Relaxed surfaces of SrBa3C6 (P-1)

Miller indices refer to the conventional cell with roughly a = 8.2 Å, b = 9.0 Å, c = 5.8 Å, alpha = 95.4°, beta = 69.2°, gamma = 90.0°. A slab's termination, or an adsorbate's site, needn't be the most stable one. Unless it was free, the lattice is the bulk crystal's, which may come from another functional.

A (010) slab (12 Ba, 24 C and 4 Sr atoms), relaxed in r2SCAN+rVV10:
40
Lattice="5.7594 0 0 2.9669 7.5872 0 0 0 31.73" pbc="T T F"
Ba 3.591 7.295 7.954
Ba 2.165 3.426 8.078
C 6.23 6.317 8.435
C 4.8 2.373 8.64
C 7.231 5.949 9.195
C 5.834 2.018 9.37
C 1.186 1.635 10.027
C 2.517 5.568 9.961
Sr 3.575 0.698 10.443
Ba 5.041 4.597 10.453
Ba 1.856 3.571 12.332
Sr 3.363 7.447 12.368
C 4.483 2.487 12.7
C 5.853 6.467 12.733
C 6.897 6.132 13.491
C 5.428 2.193 13.587
C 7.909 5.79 14.292
C 6.375 1.911 14.483
Ba 4.773 4.712 14.818
Ba 3.248 0.911 14.919
Ba 8.663 7.457 16.811
Ba 7.139 3.656 16.912
C 5.536 6.457 17.247
C 4.002 2.577 17.438
C 6.484 6.174 18.143
C 5.015 2.236 18.239
C 6.059 1.901 18.997
C 7.429 5.88 19.03
Sr 2.789 0.921 19.362
Ba 4.297 4.796 19.398
Sr 5.37 0.082 21.287
Ba 6.87 3.771 21.277
C 4.966 6.732 21.703
C 3.635 2.8 21.769
C 6.077 6.35 22.36
C 4.68 2.418 22.535
C 7.112 5.994 23.09
C 5.682 2.051 23.295
Ba 3.987 4.942 23.652
Ba 2.561 1.072 23.776

A (100) slab (12 Ba, 24 C and 4 Sr atoms), relaxed in r2SCAN+rVV10:
40
Lattice="5.7594 0 0 0.858 8.9186 0 0 0 29.9093" pbc="T T F"
Ba 0.521 0.387 7.97
Ba 1.105 4.963 8.046
C 3.454 0.989 9.041
C 3.816 5.745 9.033
C 2.48 1.855 9.216
C 2.852 6.592 9.342
C 1.396 2.617 9.495
C 1.737 7.248 9.729
Ba 4.623 3.181 10.501
Sr 5.084 7.648 10.636
Sr 1.716 0.678 11.626
Ba 2.224 5.133 11.752
C 4.985 1.044 12.607
C 5.314 5.549 12.748
C 3.936 1.796 12.936
C 4.376 6.448 13.031
C 2.913 2.581 13.279
C 3.414 7.321 13.328
Ba 6.046 3.092 14.372
Ba 0.819 7.662 14.425
Ba 3.181 0.593 15.484
Ba 3.713 5.163 15.538
C 0.585 0.934 16.581
C 1.087 5.673 16.63
C 5.383 1.807 16.878
C 5.823 6.459 16.974
C 4.445 2.706 17.161
C 4.774 7.211 17.302
Ba 1.775 3.122 18.157
Sr 2.283 7.577 18.283
Sr 4.675 0.607 19.274
Ba 5.136 5.074 19.408
C 2.262 1.007 20.181
C 2.603 5.637 20.414
C 1.148 1.663 20.568
C 1.519 6.4 20.694
C 5.942 2.509 20.876
C 6.305 7.266 20.869
Ba 2.894 3.292 21.863
Ba 3.479 7.868 21.939
